Relaxed structures: Pnma PtSi(100) on Fm-3m MgO(100)

4 cells of PtSi(100) on 10 of MgO(100), with [001] along [011]; the film is strained by +2.6% and −0.2% in the plane and −1.1% along its normal. The learned potential PET-MAD placed the film on the substrate, for up to three pairs of terminations. DFT then relaxed up to 6 Å on each side of the interface, with the rest of the substrate held and the rest of the film rigid, and the same atoms of each slab alone.

The interface (90 Mg, 90 O, 40 Pt and 40 Si atoms), relaxed in r2SCAN+rVV10:
260
Lattice="5.9181 0 0 0 14.7953 0 0 0 44.8" pbc="T T F"
Mg 2.956 0 6.576
Mg 5.915 0 6.576
O 1.477 1.479 6.56
O 4.436 1.479 6.56
Mg 2.956 2.959 6.576
Mg 5.915 2.959 6.576
O 1.477 4.438 6.56
O 4.436 4.438 6.56
Mg 2.956 5.918 6.576
Mg 5.915 5.918 6.576
O 1.477 7.398 6.56
O 4.436 7.398 6.56
Mg 2.956 8.877 6.576
Mg 5.915 8.877 6.576
O 1.477 10.357 6.56
O 4.436 10.357 6.56
Mg 2.956 11.836 6.576
Mg 5.915 11.836 6.576
O 1.477 13.316 6.56
O 4.436 13.316 6.56
O 2.956 -0.001 8.683
O 5.915 -0.001 8.683
Mg 1.477 1.479 8.664
Mg 4.436 1.479 8.664
O 2.956 2.958 8.683
O 5.915 2.958 8.683
Mg 1.477 4.438 8.664
Mg 4.436 4.438 8.664
O 2.956 5.918 8.683
O 5.915 5.918 8.683
Mg 1.477 7.398 8.664
Mg 4.436 7.398 8.664
O 2.956 8.877 8.683
O 5.915 8.877 8.683
Mg 1.477 10.357 8.664
Mg 4.436 10.357 8.664
O 2.956 11.836 8.683
O 5.915 11.836 8.683
Mg 1.477 13.316 8.664
Mg 4.436 13.316 8.664
Mg 2.957 0 10.758
Mg 5.916 0 10.758
O 1.478 1.479 10.776
O 4.437 1.479 10.776
Mg 2.957 2.959 10.758
Mg 5.916 2.959 10.758
O 1.478 4.438 10.776
O 4.437 4.438 10.776
Mg 2.957 5.918 10.758
Mg 5.916 5.918 10.758
O 1.478 7.397 10.776
O 4.437 7.397 10.776
Mg 2.957 8.877 10.758
Mg 5.916 8.877 10.758
O 1.478 10.356 10.776
O 4.437 10.356 10.776
Mg 2.957 11.836 10.758
Mg 5.916 11.836 10.758
O 1.478 13.315 10.776
O 4.437 13.315 10.776
O 0 0 12.858
O 2.959 0 12.858
Mg 1.48 1.479 12.858
Mg 4.439 1.479 12.858
O 0 2.959 12.858
O 2.959 2.959 12.858
Mg 1.48 4.439 12.858
Mg 4.439 4.439 12.858
O 0 5.918 12.858
O 2.959 5.918 12.858
Mg 1.48 7.398 12.858
Mg 4.439 7.398 12.858
O 0 8.877 12.858
O 2.959 8.877 12.858
Mg 1.48 10.357 12.858
Mg 4.439 10.357 12.858
O 0 11.836 12.858
O 2.959 11.836 12.858
Mg 1.48 13.316 12.858
Mg 4.439 13.316 12.858
Mg 0 0 14.951
Mg 2.959 0 14.951
O 1.48 1.479 14.951
O 4.439 1.479 14.951
Mg 0 2.959 14.951
Mg 2.959 2.959 14.951
O 1.48 4.439 14.951
O 4.439 4.439 14.951
Mg 0 5.918 14.951
Mg 2.959 5.918 14.951
O 1.48 7.398 14.951
O 4.439 7.398 14.951
Mg 0 8.877 14.951
Mg 2.959 8.877 14.951
O 1.48 10.357 14.951
O 4.439 10.357 14.951
Mg 0 11.836 14.951
Mg 2.959 11.836 14.951
O 1.48 13.316 14.951
O 4.439 13.316 14.951
O 0 0 17.043
O 2.959 0 17.043
Mg 1.48 1.479 17.043
Mg 4.439 1.479 17.043
O 0 2.959 17.043
O 2.959 2.959 17.043
Mg 1.48 4.439 17.043
Mg 4.439 4.439 17.043
O 0 5.918 17.043
O 2.959 5.918 17.043
Mg 1.48 7.398 17.043
Mg 4.439 7.398 17.043
O 0 8.877 17.043
O 2.959 8.877 17.043
Mg 1.48 10.357 17.043
Mg 4.439 10.357 17.043
O 0 11.836 17.043
O 2.959 11.836 17.043
Mg 1.48 13.316 17.043
Mg 4.439 13.316 17.043
Mg 0.006 -0.001 19.124
Mg 2.955 -0.001 19.12
O 1.48 1.493 19.113
O 4.44 1.495 19.116
Mg 0.002 2.958 19.14
Mg 2.959 2.96 19.137
O 1.48 4.458 19.14
O 1.48 10.336 19.142
Mg 0.002 11.836 19.141
Mg 2.959 11.834 19.139
O 1.481 13.3 19.114
O 4.44 13.298 19.116
O 4.439 4.463 19.159
Mg 0.001 5.918 19.161
Mg 2.958 5.919 19.161
O 1.48 7.397 19.17
O 4.438 7.397 19.196
Mg 0.001 8.877 19.162
Mg 2.958 8.876 19.162
O 4.439 10.332 19.161
O 0.005 -0.001 21.16
Mg 1.494 1.467 21.213
Mg 4.428 1.462 21.191
O 0.019 2.976 21.23
O 2.943 2.985 21.225
Mg 1.48 4.417 21.216
Mg 1.48 10.376 21.219
O 0.02 11.818 21.233
O 2.943 11.809 21.229
Mg 1.494 13.326 21.216
Mg 4.429 13.331 21.194
O 2.96 14.793 21.151
Mg 4.438 4.418 21.269
O 0.044 5.911 21.337
O 2.914 5.915 21.346
Mg 1.477 7.396 21.273
Mg 4.441 7.396 21.309
O 0.044 8.88 21.338
O 2.914 8.877 21.348
Mg 4.439 10.375 21.272
O 4.432 1.428 23.202
O 1.502 1.46 23.232
O 1.502 13.334 23.241
O 4.433 13.367 23.206
Mg 5.891 0.003 23.254
O 4.436 4.38 23.283
O 4.449 7.396 23.311
O 4.438 10.412 23.284
Mg 2.982 0 23.354
Mg 3.042 2.84 23.399
Mg 5.841 2.797 23.36
Mg 3.044 11.952 23.403
Mg 5.841 11.997 23.372
Mg 5.792 5.844 23.51
Mg 3.099 5.872 23.516
Mg 3.1 8.918 23.514
Mg 5.793 8.942 23.51
O 1.468 4.317 23.703
O 1.473 7.389 23.686
O 1.47 10.463 23.701
Si 1.314 3.924 25.432
Si 1.348 7.381 25.439
Si 1.317 10.833 25.433
Si 1.205 14.761 25.734
Pt 0.045 2.003 26.307
Pt 0.044 12.734 26.312
Pt 3.488 3.733 26.445
Pt 0.029 5.668 26.364
Pt 0.03 9.092 26.363
Pt 3.491 11.007 26.446
Pt 3.496 7.371 26.455
Pt 3.447 14.767 26.52
Si 2.303 1.9 27.243
Si 2.304 12.84 27.248
Si 2.301 5.555 27.323
Si 2.302 9.188 27.325
Si 5.297 3.681 28.107
Si 5.295 11.063 28.115
Si 5.311 14.772 28.057
Si 5.271 7.374 28.194
Pt 0.73 1.819 29.133
Pt 0.728 12.929 29.135
Pt 0.706 5.512 29.168
Pt 0.706 9.232 29.169
Pt 3.02 3.654 29.265
Pt 3.007 7.376 29.275
Pt 3.019 11.099 29.265
Pt 3.032 14.776 29.285
Si 4.343 1.819 30.091
Si 4.308 5.513 30.119
Si 4.307 9.239 30.12
Si 4.341 12.936 30.093
Si 1.315 3.67 30.956
Si 1.315 7.369 30.956
Si 1.315 11.068 30.956
Si 1.315 14.766 30.956
Pt 0.004 1.833 31.919
Pt 0.004 5.532 31.919
Pt 0.004 9.23 31.919
Pt 0.004 12.929 31.919
Pt 3.635 3.678 31.97
Pt 3.635 7.377 31.97
Pt 3.635 11.076 31.97
Pt 3.635 14.775 31.97
Si 2.324 1.836 32.929
Si 2.324 5.535 32.929
Si 2.324 9.234 32.929
Si 2.324 12.932 32.929
Si 5.232 3.685 33.788
Si 5.232 7.384 33.788
Si 5.232 11.083 33.788
Si 5.232 14.782 33.788
Pt 0.628 1.839 34.647
Pt 0.628 5.538 34.647
Pt 0.628 9.237 34.647
Pt 0.628 12.936 34.647
Pt 2.914 3.691 34.73
Pt 2.914 7.39 34.73
Pt 2.914 11.088 34.73
Pt 2.914 14.787 34.73
Si 4.255 1.839 35.786
Si 4.255 5.538 35.786
Si 4.255 9.237 35.786
Si 4.255 12.935 35.786
Si 1.342 3.68 36.619
Si 1.342 7.379 36.619
Si 1.342 11.078 36.619
Si 1.342 14.777 36.619
Pt 0.117 1.83 37.435
Pt 0.117 5.529 37.435
Pt 0.117 9.228 37.435
Pt 0.117 12.927 37.435
Pt 3.632 3.68 37.535
Pt 3.632 7.379 37.535
Pt 3.632 11.078 37.535
Pt 3.632 14.777 37.535
Si 2.367 1.832 38.323
Si 2.367 5.531 38.323
Si 2.367 9.23 38.323
Si 2.367 12.928 38.323

The strained slab of Pnma PtSi(100) alone (40 Pt and 40 Si atoms), relaxed in r2SCAN+rVV10:
80
Lattice="5.9181 0 0 0 14.7953 0 0 0 25.92" pbc="T T F"
Si 1.236 3.558 6.542
Si 1.237 7.257 6.542
Si 1.237 10.956 6.541
Si 1.237 14.655 6.542
Pt 5.892 1.699 7.359
Pt 5.892 5.398 7.359
Pt 5.892 9.097 7.358
Pt 5.892 12.795 7.358
Pt 3.476 3.555 7.494
Pt 3.476 7.254 7.494
Pt 3.476 10.953 7.494
Pt 3.476 14.651 7.494
Si 2.265 1.715 8.273
Si 2.265 5.414 8.273
Si 2.265 9.113 8.273
Si 2.264 12.811 8.273
Si 5.299 3.669 9.107
Si 5.299 7.368 9.107
Si 5.299 11.067 9.107
Si 5.299 14.766 9.107
Pt 0.745 1.892 10.167
Pt 0.745 5.591 10.167
Pt 0.745 9.29 10.167
Pt 0.745 12.988 10.167
Pt 3.02 0.085 10.278
Pt 3.02 3.784 10.278
Pt 3.02 7.482 10.278
Pt 3.02 11.181 10.278
Si 4.336 1.899 11.109
Si 4.336 5.597 11.109
Si 4.336 9.296 11.109
Si 4.336 12.995 11.109
Si 1.315 3.646 11.97
Si 1.315 7.345 11.97
Si 1.315 11.044 11.97
Si 1.315 14.743 11.97
Pt 0.004 1.809 12.934
Pt 0.004 5.508 12.934
Pt 0.004 9.207 12.934
Pt 0.004 12.906 12.934
Pt 3.635 3.655 12.984
Pt 3.635 7.354 12.984
Pt 3.635 11.052 12.984
Pt 3.635 14.751 12.984
Si 2.324 1.812 13.943
Si 2.324 5.511 13.943
Si 2.324 9.21 13.943
Si 2.324 12.909 13.943
Si 5.232 3.662 14.802
Si 5.232 7.36 14.802
Si 5.232 11.059 14.802
Si 5.232 14.758 14.802
Pt 0.629 1.816 15.661
Pt 2.914 3.667 15.744
Pt 0.629 5.514 15.661
Pt 2.914 7.366 15.744
Pt 0.629 9.213 15.661
Pt 2.914 11.065 15.744
Pt 0.629 12.912 15.661
Pt 2.914 14.764 15.744
Si 4.255 1.815 16.8
Si 4.255 5.514 16.8
Si 4.255 9.213 16.8
Si 4.255 12.912 16.8
Si 1.343 3.657 17.633
Si 1.343 7.355 17.633
Si 1.343 11.054 17.633
Si 1.343 14.753 17.633
Pt 0.117 1.806 18.449
Pt 0.117 5.505 18.449
Pt 0.117 9.204 18.449
Pt 0.117 12.903 18.449
Pt 3.633 3.657 18.549
Pt 3.633 7.356 18.549
Pt 3.633 11.054 18.549
Pt 3.633 14.753 18.549
Si 2.367 1.808 19.337
Si 2.367 5.507 19.337
Si 2.367 9.206 19.337
Si 2.367 12.905 19.337
